Relaxed structures: Fm-3m YN(100) on Fm-3m PrN(100)

5 cells of YN(100) on 4 of PrN(100), with [031] along [011]; the film is strained by −4.8% and −4.8% in the plane and +2.1% along its normal. The learned potential PET-MAD placed the film on the substrate, for up to three pairs of terminations. DFT then relaxed up to 6 Å on each side of the interface, with the rest of the substrate held and the rest of the film rigid, and the same atoms of each slab alone.

The interface (86 N, 36 Pr and 50 Y atoms), relaxed in r2SCAN+rVV10:
172
Lattice="7.3572 0 0 0 7.3572 0 0 0 60.48" pbc="T T F"
Pr 0.002 0.002 7.07
Pr 3.68 0.002 7.07
Pr 0.002 3.68 7.07
Pr 3.68 3.68 7.07
N 1.835 1.831 7.179
N 5.514 1.831 7.179
N 1.835 5.51 7.179
N 5.514 5.51 7.179
N 3.676 0.002 9.545
N 7.355 0.002 9.545
N 3.676 3.681 9.545
N 7.355 3.681 9.545
Pr 1.841 1.839 9.636
Pr 5.519 1.839 9.636
Pr 1.841 5.518 9.636
Pr 5.519 5.518 9.636
Pr 0 0 12.268
Pr 3.679 0 12.268
N 1.839 1.839 12.268
N 5.518 1.839 12.268
Pr 0 3.679 12.268
Pr 3.679 3.679 12.268
N 1.839 5.518 12.268
N 5.518 5.518 12.268
N 0 0 14.87
N 3.679 0 14.87
Pr 1.839 1.839 14.87
Pr 5.518 1.839 14.87
N 0 3.679 14.87
N 3.679 3.679 14.87
Pr 1.839 5.518 14.87
Pr 5.518 5.518 14.87
Pr 0 0 17.471
Pr 3.679 0 17.471
N 1.839 1.839 17.471
N 5.518 1.839 17.471
Pr 0 3.679 17.471
Pr 3.679 3.679 17.471
N 1.839 5.518 17.471
N 5.518 5.518 17.471
N 0 0 20.072
N 3.679 0 20.072
Pr 1.839 1.839 20.072
Pr 5.518 1.839 20.072
N 0 3.679 20.072
N 3.679 3.679 20.072
Pr 1.839 5.518 20.072
Pr 5.518 5.518 20.072
Pr 0 0 22.673
Pr 3.679 0 22.673
N 1.839 1.839 22.673
N 5.518 1.839 22.673
Pr 0 3.679 22.673
Pr 3.679 3.679 22.673
N 1.839 5.518 22.673
N 5.518 5.518 22.673
N 3.635 0.005 25.334
Pr 1.85 1.841 25.278
Pr 5.518 1.844 25.28
N 0.032 3.668 25.321
N 3.69 3.714 25.303
Pr 1.836 5.503 25.293
Pr 5.506 5.504 25.277
N 7.352 7.324 25.347
N 1.937 1.931 27.709
N 5.569 1.908 27.695
N 5.442 5.631 27.697
Pr 3.581 0.081 27.821
Pr 0.122 3.532 27.846
Pr 7.225 7.243 27.817
Pr 3.791 3.767 27.871
N 1.801 5.523 27.949
Y 1.692 5.357 30.51
N 0.897 3.155 30.937
N 3.858 4.533 30.862
N 2.447 0.134 30.971
Y 3.12 2.336 30.987
Y 6.063 3.841 31.034
N 6.877 6.086 30.993
Y 4.669 6.763 31.022
Y 0.201 0.94 31.068
N 5.338 1.616 31.149
Y 2.41 0.131 33.427
N 0.219 0.912 33.413
N 3.127 2.373 33.406
Y 0.952 3.15 33.43
N 6.08 3.857 33.403
Y 3.846 4.583 33.44
Y 6.864 6.042 33.434
N 4.625 6.761 33.412
Y 5.344 1.636 33.474
N 1.685 5.315 33.604
N 2.412 0.167 35.96
Y 0.204 0.902 35.96
N 5.355 1.639 35.96
Y 3.147 2.374 35.96
N 0.94 3.11 35.96
Y 6.089 3.845 35.96
N 3.883 4.582 35.96
Y 1.675 5.316 35.96
N 6.826 6.053 35.96
Y 4.618 6.788 35.96
Y 2.411 0.166 38.453
N 0.205 0.903 38.454
Y 5.354 1.638 38.453
N 3.148 2.374 38.454
Y 0.939 3.109 38.453
N 6.09 3.846 38.454
Y 3.882 4.581 38.453
N 1.676 5.317 38.454
Y 6.825 6.052 38.453
N 4.619 6.789 38.454
N 2.412 0.167 40.947
Y 0.204 0.902 40.946
N 5.355 1.639 40.947
Y 3.147 2.374 40.946
N 0.94 3.11 40.947
Y 6.089 3.845 40.946
N 3.883 4.582 40.947
Y 1.675 5.316 40.946
N 6.826 6.053 40.947
Y 4.618 6.788 40.946
Y 2.411 0.166 43.44
N 0.205 0.903 43.44
Y 5.354 1.638 43.44
N 3.148 2.374 43.44
Y 0.939 3.109 43.44
N 6.09 3.846 43.44
Y 3.882 4.581 43.44
N 1.676 5.317 43.44
Y 6.825 6.052 43.44
N 4.619 6.789 43.44
N 2.412 0.167 45.934
Y 0.204 0.902 45.933
N 5.355 1.639 45.934
Y 3.147 2.374 45.933
N 0.94 3.11 45.934
Y 6.089 3.845 45.933
N 3.883 4.582 45.934
Y 1.675 5.316 45.933
N 6.826 6.053 45.934
Y 4.618 6.788 45.933
Y 2.411 0.166 48.426
N 0.205 0.903 48.427
Y 5.354 1.638 48.426
N 3.148 2.374 48.427
Y 0.939 3.109 48.426
N 6.09 3.846 48.427
Y 3.882 4.581 48.426
N 1.676 5.317 48.427
Y 6.825 6.052 48.426
N 4.619 6.789 48.427
N 2.411 0.167 50.94
Y 0.204 0.9 50.931
N 5.354 1.638 50.94
Y 3.147 2.371 50.931
N 0.939 3.11 50.94
Y 6.09 3.843 50.931
N 3.882 4.581 50.94
Y 1.675 5.314 50.931
N 6.825 6.053 50.94
Y 4.618 6.786 50.931
N 0.203 0.899 53.32
N 3.146 2.371 53.32
N 6.089 3.842 53.32
N 1.675 5.313 53.32
N 4.618 6.785 53.32
Y 2.411 0.163 53.393
Y 5.354 1.634 53.393
Y 0.939 3.106 53.393
Y 3.882 4.577 53.393
Y 6.825 6.049 53.393

The strained slab of Fm-3m YN(100) alone (50 N and 50 Y atoms), relaxed in r2SCAN+rVV10:
100
Lattice="7.3572 0 0 0 7.3572 0 0 0 35.84" pbc="T T F"
Y 0.211 0.931 6.718
Y 3.154 2.402 6.718
Y 6.097 3.874 6.718
Y 1.683 5.345 6.718
Y 4.626 6.817 6.718
N 2.418 0.195 6.786
N 5.361 1.667 6.786
N 0.947 3.138 6.786
N 3.89 4.609 6.786
N 6.833 6.081 6.786
Y 2.418 0.195 9.181
N 0.211 0.931 9.161
Y 5.361 1.667 9.181
N 3.154 2.403 9.16
Y 0.947 3.138 9.181
N 6.097 3.874 9.161
Y 3.89 4.61 9.181
N 1.683 5.345 9.161
Y 6.833 6.081 9.181
N 4.626 6.817 9.16
N 2.419 0.196 11.688
Y 0.211 0.931 11.688
N 5.362 1.668 11.688
Y 3.154 2.403 11.688
N 0.948 3.139 11.688
Y 6.097 3.874 11.688
N 3.891 4.611 11.688
Y 1.683 5.346 11.688
N 6.834 6.082 11.688
Y 4.625 6.817 11.688
Y 2.418 0.196 14.181
N 0.212 0.932 14.182
Y 5.361 1.667 14.181
N 3.155 2.404 14.182
Y 0.947 3.139 14.181
N 6.098 3.875 14.182
Y 3.89 4.61 14.181
N 1.684 5.347 14.182
Y 6.833 6.081 14.181
N 4.627 6.818 14.182
N 2.419 0.196 16.675
Y 0.211 0.931 16.674
N 5.362 1.668 16.675
Y 3.154 2.403 16.674
N 0.948 3.139 16.675
Y 6.097 3.874 16.674
N 3.891 4.611 16.675
Y 1.683 5.346 16.674
N 6.834 6.082 16.675
Y 4.625 6.817 16.674
Y 2.418 0.196 19.168
N 0.212 0.932 19.168
Y 5.361 1.667 19.168
N 3.155 2.404 19.168
Y 0.947 3.139 19.168
N 6.098 3.875 19.168
Y 3.89 4.61 19.168
N 1.684 5.347 19.168
Y 6.833 6.081 19.168
N 4.627 6.818 19.168
N 2.419 0.196 21.662
Y 0.211 0.931 21.661
N 5.362 1.668 21.662
Y 3.154 2.403 21.661
N 0.948 3.139 21.662
Y 6.097 3.874 21.661
N 3.891 4.611 21.662
Y 1.683 5.346 21.661
N 6.834 6.082 21.662
Y 4.625 6.817 21.661
Y 2.418 0.196 24.154
N 0.212 0.932 24.155
Y 5.361 1.667 24.154
N 3.155 2.404 24.155
Y 0.947 3.139 24.154
N 6.098 3.875 24.155
Y 3.89 4.61 24.154
N 1.684 5.347 24.155
Y 6.833 6.081 24.154
N 4.627 6.818 24.155
N 2.418 0.196 26.668
Y 0.211 0.929 26.659
N 5.361 1.668 26.668
Y 3.154 2.401 26.659
N 0.947 3.139 26.668
Y 6.097 3.872 26.659
N 3.89 4.611 26.668
Y 1.683 5.344 26.659
N 6.833 6.082 26.668
Y 4.626 6.815 26.659
N 0.211 0.928 29.048
N 3.154 2.4 29.048
N 6.096 3.871 29.048
N 1.682 5.343 29.048
N 4.625 6.814 29.048
Y 2.418 0.192 29.121
Y 5.361 1.664 29.121
Y 0.947 3.135 29.121
Y 3.89 4.606 29.121
Y 6.832 6.078 29.121
